Relaxed surfaces of Zr2CuSb3 (P-4m2)

Miller indices refer to the conventional cell with roughly a = 3.9 Å, c = 8.7 Å. A slab's termination, or an adsorbate's site, needn't be the most stable one. Unless it was free, the lattice is the bulk crystal's, which may come from another functional.

A (001) slab with N added as an adsorbate (4 Cu, 1 N, 12 Sb and 8 Zr atoms), relaxed in r2SCAN with the first 16 atoms held:
25
Lattice="7.8528 0 0 0 7.8528 0 0 0 21.5089" pbc="T T F"
Sb 0 1.963 6.361
Sb 3.926 1.963 6.361
Sb 0 5.89 6.361
Sb 3.926 5.89 6.361
Zr 1.963 0 7.232
Zr 5.89 0 7.232
Zr 1.963 3.926 7.232
Zr 5.89 3.926 7.232
Cu 0 0 9.504
Cu 3.926 0 9.504
Sb 1.963 1.963 9.504
Sb 5.89 1.963 9.504
Cu 0 3.926 9.504
Cu 3.926 3.926 9.504
Sb 1.963 5.89 9.504
Sb 5.89 5.89 9.504
N 3.923 0 11.598
Zr 0.001 1.924 11.761
Zr 3.928 2.047 11.788
Zr 3.928 5.806 11.788
Zr 0.001 5.929 11.761
Sb 1.886 3.926 12.633
Sb 5.969 3.926 12.629
Sb 1.944 0 12.998
Sb 5.92 0 13.002

A (001) slab (4 Cu, 12 Sb and 8 Zr atoms), relaxed in r2SCAN with the first 16 atoms held:
24
Lattice="7.8528 0 0 0 7.8528 0 0 0 21.5089" pbc="T T F"
Sb 0 1.963 6.361
Sb 3.926 1.963 6.361
Sb 0 5.89 6.361
Sb 3.926 5.89 6.361
Zr 1.963 0 7.232
Zr 5.89 0 7.232
Zr 1.963 3.926 7.232
Zr 5.89 3.926 7.232
Cu 0 0 9.504
Cu 3.926 0 9.504
Sb 1.963 1.963 9.504
Sb 5.89 1.963 9.504
Cu 0 3.926 9.504
Cu 3.926 3.926 9.504
Sb 1.963 5.89 9.504
Sb 5.89 5.89 9.504
Zr 0 1.954 11.783
Zr 3.927 1.952 11.783
Zr 0 5.899 11.783
Zr 3.927 5.901 11.783
Sb 1.964 3.926 12.623
Sb 5.889 3.926 12.623
Sb 1.964 0 12.682
Sb 5.889 0 12.683
